Relaxed structures: Pm-3m NiAl(110) on P-62m CaP(10-10)

11 cells of NiAl(110) on 3 of CaP(10-10), with [1-13] along [1-213]; the film is strained by +4.3% and −1.4% in the plane and +0.3% along its normal. The learned potential PET-MAD placed the film on the substrate, for up to three pairs of terminations. DFT then relaxed up to 6 Å on each side of the interface, with the rest of the substrate held and the rest of the film rigid, and the same atoms of each slab alone.

The interface (66 Al, 72 Ca, 66 Ni and 72 P atoms), relaxed in r2SCAN+rVV10:
276
Lattice="5.7042 7.626 0 -11.4084 7.626 0 0 0 50.4" pbc="T T F"
Ca -2.852 5.466 6.881
Ca 2.853 5.466 6.881
P -10.304 7.566 6.915
P -6.817 7.575 6.914
P -4.599 7.566 6.915
P -1.113 7.575 6.914
P 1.105 7.566 6.915
P 4.591 7.575 6.914
Ca -2.852 13.092 6.881
Ca 0.001 2.434 7.157
Ca -5.704 10.06 7.157
Ca 0.001 10.06 7.157
P -3.978 3.79 9.001
P -1.726 3.786 8.998
P 1.726 3.79 9.001
Ca -8.556 8.672 9.049
Ca -2.852 8.672 9.049
Ca 2.852 8.672 9.049
P -7.43 11.412 8.998
P -3.978 11.416 9.001
P -1.726 11.412 8.998
Ca -5.707 6.144 9.117
Ca -0.003 6.144 9.117
Ca -5.707 13.77 9.117
Ca 0 2.622 11.111
Ca -5.704 10.248 11.111
Ca 0 10.248 11.111
P -10.261 7.626 11.261
P -6.852 7.626 11.261
P -4.557 7.626 11.261
P -1.148 7.626 11.261
P 1.147 7.626 11.261
P 4.557 7.626 11.261
Ca -2.852 5.176 11.421
Ca 2.852 5.176 11.421
Ca -2.852 12.802 11.421
Ca -8.556 8.989 13.303
Ca -2.852 8.989 13.303
Ca 2.852 8.989 13.303
P -4.557 3.813 13.463
P -1.147 3.813 13.463
P 1.147 3.813 13.463
P -6.852 11.439 13.463
P -4.557 11.439 13.463
P -1.147 11.439 13.463
Ca -5.704 6.451 13.63
Ca 0 6.451 13.63
Ca -5.704 14.077 13.63
Ca 0 2.349 15.664
Ca -2.852 4.9 15.664
Ca 2.852 4.9 15.664
P -9.674 7.626 15.664
P -7.439 7.626 15.664
P -3.97 7.626 15.664
P -1.734 7.626 15.664
P 1.734 7.626 15.664
P 3.97 7.626 15.664
Ca -5.704 9.975 15.664
Ca 0 9.975 15.664
Ca -2.852 12.526 15.664
Ca -5.704 6.451 17.699
Ca 0 6.451 17.699
Ca -5.704 14.077 17.699
P -4.557 3.813 17.866
P -1.147 3.813 17.866
P 1.147 3.813 17.866
P -6.852 11.439 17.866
P -4.557 11.439 17.866
P -1.147 11.439 17.866
Ca -8.556 8.989 18.025
Ca -2.852 8.989 18.025
Ca 2.852 8.989 18.025
Ca -2.852 5.176 19.908
Ca 2.852 5.176 19.908
Ca -2.852 12.802 19.908
P -10.261 7.626 20.067
P -6.852 7.626 20.067
P -4.557 7.626 20.067
P -1.148 7.626 20.067
P 1.147 7.626 20.067
P 4.557 7.626 20.067
Ca 0 2.638 20.234
Ca -5.704 10.264 20.234
Ca 0 10.264 20.234
P -3.97 3.813 22.268
P -1.734 3.813 22.268
P 1.734 3.813 22.268
Ca -5.704 6.162 22.268
Ca 0 6.162 22.268
Ca -8.556 8.713 22.268
Ca -2.852 8.713 22.268
Ca 2.852 8.713 22.268
P -7.439 11.439 22.268
P -3.97 11.439 22.268
P -1.734 11.439 22.268
Ca -5.704 13.788 22.268
Ca 0 2.638 24.303
Ca -5.704 10.264 24.303
Ca 0 10.264 24.303
P -10.261 7.626 24.47
P -6.852 7.626 24.47
P -4.557 7.626 24.47
P -1.148 7.626 24.47
P 1.147 7.626 24.47
P 4.557 7.626 24.47
Ca -2.852 5.176 24.629
Ca 2.852 5.176 24.629
Ca -2.852 12.802 24.629
Ca -8.557 8.999 26.479
Ca -2.85 8.995 26.464
Ca 2.856 8.995 26.47
P -4.547 3.807 26.698
P -1.146 3.799 26.697
P 1.159 3.806 26.708
P -6.866 11.443 26.687
P -4.562 11.433 26.678
P -1.148 11.424 26.651
Ca -5.712 6.422 26.787
Ca 0.003 6.426 26.805
Ca -5.702 14.065 26.802
P -9.679 7.632 28.816
P -7.429 7.62 28.773
P -3.977 7.587 28.753
P -1.733 7.602 28.783
P 1.732 7.604 28.786
P 3.976 7.608 28.769
Ca -0.009 9.947 28.838
Ca -2.869 12.573 28.833
Ca 0.025 2.353 28.896
Ca -2.827 4.909 28.913
Ca -5.708 9.973 28.858
Ca 2.862 4.896 28.965
Ca -5.645 6.374 30.769
P -1.198 11.467 30.83
Ca -5.789 14.039 30.825
Ca 0.015 6.521 30.881
Ca -2.95 9.06 30.943
Ca 2.882 9.115 30.899
Ca -8.456 9.003 31.032
P -1.191 3.873 31.1
P -6.768 11.338 31.145
P -4.476 11.468 31.198
P 1.087 3.823 31.27
P -4.696 3.691 31.43
Ni -0.246 4.402 33.156
Ni -4.432 5.053 33.325
Ni 0.917 9.992 33.317
Ni -7.461 11.338 33.333
Al -1.138 11.697 33.268
Al -2.514 3.382 33.413
Al 2.095 5.473 33.351
Al -2.094 6.199 33.408
Ni -3.924 7.848 33.418
Al -5.748 9.528 33.384
Ni -3.509 10.632 33.366
Al -5.172 12.431 33.446
Ni -0.844 1.532 33.502
Al 1.553 2.649 33.458
Ni -8.543 5.907 33.529
Ni 4.424 6.528 33.506
Ni 0.268 7.204 33.52
Al -10.371 7.571 33.469
Al -1.517 8.866 33.53
Al -6.247 6.879 33.57
Al 2.567 8.136 33.582
Ni -8.063 8.525 33.619
Al -0.504 3.049 35.373
Al -4.67 3.712 35.398
Ni 1.851 4.07 35.398
Ni -2.38 4.763 35.411
Ni -6.486 5.38 35.418
Al -0.016 5.758 35.385
Al -4.16 6.479 35.408
Al 0.516 8.591 35.449
Al -3.635 9.252 35.398
Al -7.768 9.985 35.447
Ni -1.287 10.353 35.383
Ni -5.455 10.985 35.386
Al -3.139 12.021 35.398
Al -7.268 12.714 35.414
Ni -2.857 2.016 35.451
Ni 2.311 6.79 35.513
Al -8.307 7.16 35.535
Ni -1.817 7.512 35.504
Al 4.653 7.875 35.492
Ni -5.984 8.221 35.526
Ni -10.118 8.917 35.495
Ni -4.936 13.792 35.475
Ni -0.772 1.663 37.443
Ni -4.429 5.098 37.438
Ni -3.901 7.876 37.442
Ni -3.394 10.647 37.443
Al 1.552 2.694 37.459
Al -2.597 3.379 37.461
Ni -0.287 4.406 37.451
Al 2.055 5.428 37.475
Ni -8.587 5.765 37.474
Al -2.091 6.132 37.466
Ni 4.389 6.473 37.464
Al -6.237 6.811 37.473
Ni 0.251 7.172 37.456
Al -10.386 7.529 37.492
Al 2.591 8.225 37.472
Ni -8.04 8.578 37.484
Al -1.558 8.932 37.453
Al -5.703 9.619 37.469
Ni 0.797 9.959 37.457
Ni -7.51 11.348 37.46
Al -1.049 11.674 37.459
Al -5.2 12.371 37.452
Ni -2.859 1.98 39.49
Al -0.525 3.02 39.479
Al -4.673 3.713 39.479
Ni 1.808 4.06 39.49
Ni -2.341 4.753 39.49
Ni -6.489 5.446 39.49
Al -0.006 5.793 39.479
Al -4.155 6.486 39.479
Ni 2.327 6.833 39.49
Al -8.303 7.18 39.479
Ni -1.822 7.526 39.49
Al 4.661 7.873 39.479
Ni -5.97 8.219 39.49
Al 0.513 8.566 39.479
Ni -10.119 8.912 39.49
Al -3.636 9.259 39.479
Al -7.785 9.953 39.479
Ni -1.303 10.299 39.49
Ni -5.452 10.992 39.49
Al -3.117 12.033 39.479
Al -7.266 12.726 39.479
Ni -4.933 13.765 39.49
Ni -0.779 1.632 41.461
Al 1.554 2.673 41.516
Al -2.595 3.366 41.516
Ni -0.261 4.405 41.461
Ni -4.409 5.098 41.461
Al 2.072 5.446 41.516
Ni -8.557 5.792 41.461
Al -2.076 6.139 41.516
Ni 4.407 6.485 41.461
Al -6.225 6.832 41.516
Ni 0.258 7.178 41.461
Al -10.373 7.525 41.516
Ni -3.89 7.871 41.461
Al 2.591 8.219 41.516
Ni -8.039 8.565 41.461
Al -1.558 8.912 41.516
Al -5.706 9.605 41.516
Ni 0.777 9.951 41.461
Ni -3.372 10.644 41.461
Ni -7.52 11.338 41.461
Al -1.039 11.685 41.516
Al -5.188 12.378 41.516
Ni -2.854 1.979 43.447
Ni 1.813 4.059 43.447
Ni -2.335 4.752 43.447
Ni -6.484 5.445 43.447
Ni 2.332 6.832 43.447
Ni -1.817 7.525 43.447
Ni -5.965 8.218 43.447
Ni -10.114 8.912 43.447
Ni -1.298 10.298 43.447
Ni -5.446 10.992 43.447
Ni -4.928 13.765 43.447
Al -0.52 3.02 43.557
Al -4.668 3.714 43.557
Al -0.001 5.794 43.557
Al -4.15 6.487 43.557
Al -8.298 7.18 43.557
Al 4.666 7.873 43.557
Al 0.517 8.567 43.557
Al -3.631 9.26 43.557
Al -7.78 9.953 43.557
Al -3.113 12.033 43.557
Al -7.261 12.726 43.557

The strained slab of Pm-3m NiAl(110) alone (66 Al and 66 Ni atoms), relaxed in r2SCAN+rVV10:
132
Lattice="5.7042 7.626 0 -11.4084 7.626 0 0 0 24" pbc="T T F"
Al 1.554 2.676 6.881
Al -2.595 3.369 6.881
Al 2.072 5.449 6.881
Al -2.076 6.142 6.881
Al -6.225 6.835 6.881
Al -10.373 7.528 6.881
Al 2.591 8.222 6.881
Al -1.558 8.915 6.881
Al -5.706 9.608 6.881
Al -1.039 11.688 6.881
Al -5.188 12.381 6.881
Ni -0.78 1.635 7.038
Ni -0.261 4.409 7.038
Ni -4.41 5.102 7.038
Ni -8.559 5.795 7.038
Ni 4.405 6.488 7.038
Ni 0.257 7.182 7.038
Ni -3.891 7.875 7.038
Ni -8.04 8.568 7.038
Ni 0.776 9.955 7.038
Ni -3.373 10.648 7.038
Ni -7.521 11.341 7.038
Ni -2.854 1.982 8.98
Al -0.52 3.022 8.96
Al -4.669 3.715 8.96
Ni 1.813 4.062 8.98
Ni -2.335 4.755 8.98
Ni -6.484 5.448 8.98
Al -0.002 5.795 8.96
Al -4.15 6.488 8.96
Ni 2.332 6.835 8.98
Al -8.299 7.182 8.96
Ni -1.817 7.528 8.98
Al 4.665 7.875 8.96
Ni -5.965 8.222 8.98
Al 0.517 8.568 8.96
Ni -10.114 8.915 8.98
Al -3.632 9.261 8.96
Al -7.78 9.955 8.96
Ni -1.298 10.301 8.98
Ni -5.447 10.994 8.98
Al -3.113 12.034 8.96
Al -7.262 12.728 8.96
Ni -4.928 13.768 8.98
Ni -0.78 1.635 10.979
Al 1.554 2.675 10.992
Al -2.595 3.368 10.992
Ni -0.261 4.408 10.979
Ni -4.41 5.102 10.979
Al 2.072 5.448 10.992
Ni -8.558 5.795 10.979
Al -2.076 6.141 10.992
Ni 4.406 6.488 10.979
Al -6.225 6.835 10.992
Ni 0.257 7.181 10.979
Al -10.373 7.528 10.992
Ni -3.891 7.875 10.979
Al 2.591 8.221 10.992
Ni -8.04 8.568 10.979
Al -1.558 8.915 10.992
Al -5.706 9.608 10.992
Ni 0.776 9.954 10.979
Ni -3.373 10.648 10.979
Ni -7.521 11.341 10.979
Al -1.039 11.688 10.992
Al -5.188 12.381 10.992
Ni -2.856 1.982 13.017
Al -0.521 3.022 13.005
Al -4.67 3.715 13.005
Ni 1.811 4.061 13.017
Ni -2.337 4.755 13.017
Ni -6.486 5.448 13.017
Al -0.003 5.795 13.005
Al -4.151 6.488 13.005
Ni 2.33 6.834 13.017
Al -8.3 7.181 13.005
Ni -1.819 7.528 13.017
Al 4.664 7.875 13.005
Ni -5.967 8.221 13.017
Al 0.516 8.568 13.005
Ni -10.116 8.914 13.017
Al -3.633 9.261 13.005
Al -7.781 9.955 13.005
Ni -1.3 10.301 13.017
Ni -5.449 10.994 13.017
Al -3.114 12.034 13.005
Al -7.263 12.728 13.005
Ni -4.93 13.767 13.017
Ni -0.776 1.634 14.988
Al 1.557 2.674 15.042
Al -2.591 3.368 15.042
Ni -0.257 4.407 14.988
Ni -4.406 5.1 14.988
Al 2.076 5.447 15.042
Ni -8.554 5.793 14.988
Al -2.073 6.141 15.042
Ni 4.41 6.487 14.988
Al -6.221 6.834 15.042
Ni 0.261 7.18 14.988
Al -10.37 7.527 15.042
Ni -3.887 7.873 14.988
Al 2.594 8.22 15.042
Ni -8.036 8.566 14.988
Al -1.554 8.914 15.042
Al -5.703 9.607 15.042
Ni 0.78 9.953 14.988
Ni -3.369 10.646 14.988
Ni -7.517 11.339 14.988
Al -1.036 11.687 15.042
Al -5.184 12.38 15.042
Ni -2.85 1.981 16.974
Ni 1.817 4.061 16.974
Ni -2.332 4.754 16.974
Ni -6.48 5.447 16.974
Ni 2.335 6.834 16.974
Ni -1.813 7.527 16.974
Ni -5.962 8.22 16.974
Ni -10.11 8.914 16.974
Ni -1.295 10.3 16.974
Ni -5.443 10.993 16.974
Ni -4.925 13.766 16.974
Al -0.516 3.022 17.084
Al -4.665 3.716 17.084
Al 0.002 5.795 17.084
Al -4.146 6.489 17.084
Al -8.295 7.182 17.084
Al 4.669 7.875 17.084
Al 0.521 8.568 17.084
Al -3.628 9.262 17.084
Al -7.776 9.955 17.084
Al -3.109 12.035 17.084
Al -7.258 12.728 17.084
